Relaxed structures: Fm-3m Ar(110) on Pbca HfO2(011)

3 cells of Ar(110) on 1 of HfO2(011), with [001] along [100]; the film is strained by +2.4% and −2.7% in the plane and +0.8% along its normal. The learned potential PET-MAD placed the film on the substrate, for up to three pairs of terminations. DFT then relaxed up to 6 Å on each side of the interface, with the rest of the substrate held and the rest of the film rigid, and the same atoms of each slab alone.

The interface (Ar30Hf32O64), relaxed in r2SCAN+rVV10:
126
Lattice="5.037 0 0 0 11.2489 0 0 0 51.2" pbc="T T F"
O 0.531 0.666 6.716
O 2.388 6.559 6.856
Hf 1.381 4.963 7.419
O 2.559 3.293 7.503
Hf 4.285 10.659 7.507
O 0.095 3.296 7.62
O 0.124 8.842 7.653
O 2.68 9.297 7.795
O 4.642 5.66 8.063
Hf 3.68 7.471 8.104
Hf 1.297 1.777 8.203
O 3.07 0.688 8.428
Hf 3.849 3.843 9.095
O 0.369 11.083 9.196
O 2.065 5.073 9.254
Hf 1.353 9.248 9.4
O 2.563 7.576 9.88
O 0.026 7.657 9.864
O 0.064 2.301 9.959
O 2.558 2.433 10.136
Hf 3.752 0.721 10.448
O 3.097 10.027 10.389
O 4.475 5.002 10.726
Hf 1.214 6.138 10.795
Hf 3.833 8.391 11.481
O 0.644 9.457 11.472
Hf 1.23 2.569 11.797
O 1.879 4.489 11.91
O 2.506 0.842 12.111
O 5.025 0.785 12.22
O 2.506 6.882 12.329
O 5.025 6.825 12.437
O 4.375 3.171 12.656
Hf 3.749 5.109 12.735
O 3.181 9.522 13.036
Hf 1.288 10.563 13.059
Hf 3.749 1.519 13.799
O 1.856 2.561 13.823
Hf 1.288 6.974 14.124
O 0.662 8.912 14.203
O 0.012 5.258 14.421
O 2.531 5.201 14.53
O 0.012 0.049 14.639
O 2.531 11.241 14.747
O 3.181 7.588 14.966
Hf 3.807 9.525 15.045
O 4.375 2.689 15.346
Hf 1.23 3.731 15.369
Hf 3.807 5.936 16.109
O 0.662 6.977 16.133
Hf 1.23 0.142 16.433
O 1.856 2.079 16.513
O 2.506 9.674 16.731
O 5.025 9.617 16.84
O 2.506 4.465 16.949
O 5.025 4.408 17.057
O 4.375 0.755 17.276
Hf 3.749 2.692 17.355
O 3.181 7.105 17.656
Hf 1.288 8.147 17.679
O 1.856 0.144 18.443
Hf 3.749 10.352 18.419
Hf 1.288 4.558 18.744
O 0.662 6.495 18.823
O 0.012 2.841 19.041
O 2.531 2.785 19.15
O 0.012 8.881 19.259
O 2.549 8.808 19.369
O 3.161 5.172 19.567
Hf 3.809 7.089 19.683
O 4.388 0.213 20
Hf 1.21 1.276 19.993
Hf 3.824 3.531 20.693
O 0.567 4.66 20.747
Hf 1.286 8.937 21.033
O 1.934 10.879 21.083
O 2.483 7.225 21.35
O 4.974 7.354 21.519
O 5.019 2.001 21.612
O 2.482 2.087 21.587
Hf 3.691 0.407 22.071
O 2.968 4.582 22.234
O 4.672 9.823 22.28
Hf 1.189 5.812 22.387
O 1.956 8.965 23.062
Hf 3.74 7.882 23.271
Hf 1.353 2.191 23.352
O 0.377 3.998 23.377
O 2.35 0.369 23.642
O 4.907 0.821 23.828
O 4.943 6.37 23.862
O 2.479 6.356 23.985
Hf 0.748 10.255 23.992
Hf 3.66 4.693 24.08
O 2.617 3.106 24.631
O 4.48 9.003 24.763
Ar 0.181 4.304 26.654
Ar 1.446 11.104 26.752
Ar 1.506 7.538 27.036
Ar 3.721 1.955 28.737
Ar 3.947 9.583 28.836
Ar 3.83 6.029 29.284
Ar 1.302 4 30.744
Ar 1.298 0.371 30.842
Ar 1.352 7.99 30.964
Ar 3.846 2.342 32.786
Ar 3.846 6.091 32.786
Ar 3.846 9.841 32.786
Ar 1.327 0.467 34.63
Ar 1.327 4.216 34.63
Ar 1.327 7.966 34.63
Ar 3.846 2.342 36.474
Ar 3.846 6.091 36.474
Ar 3.846 9.841 36.474
Ar 1.327 0.467 38.318
Ar 1.327 4.216 38.318
Ar 1.327 7.966 38.318
Ar 3.838 2.326 40.358
Ar 3.838 6.076 40.358
Ar 3.838 9.826 40.358
Ar 1.288 0.443 42.265
Ar 1.288 4.193 42.265
Ar 1.288 7.942 42.265
Ar 3.809 2.33 44.203
Ar 3.809 6.079 44.203
Ar 3.809 9.829 44.203

The strained slab of Fm-3m Ar(110) alone (Ar30), relaxed in r2SCAN+rVV10:
30
Lattice="5.037 0 0 0 11.2489 0 0 0 30.72" pbc="T T F"
Ar 1.297 0.864 6.73
Ar 1.299 4.611 6.734
Ar 1.293 8.37 6.726
Ar 3.816 2.73 8.664
Ar 3.818 6.475 8.66
Ar 3.817 10.232 8.667
Ar 1.313 0.871 10.585
Ar 1.313 4.617 10.583
Ar 1.308 8.368 10.589
Ar 3.855 2.768 12.576
Ar 3.855 6.517 12.576
Ar 3.855 10.267 12.576
Ar 1.337 0.893 14.42
Ar 1.337 4.642 14.42
Ar 1.337 8.392 14.42
Ar 3.855 2.768 16.264
Ar 3.855 6.517 16.264
Ar 3.855 10.267 16.264
Ar 1.337 0.893 18.108
Ar 1.337 4.642 18.108
Ar 1.337 8.392 18.108
Ar 3.847 2.752 20.149
Ar 3.847 6.502 20.149
Ar 3.847 10.252 20.149
Ar 1.297 0.869 22.056
Ar 1.297 4.619 22.056
Ar 1.297 8.368 22.056
Ar 3.819 2.756 23.994
Ar 3.819 6.505 23.994
Ar 3.819 10.255 23.994
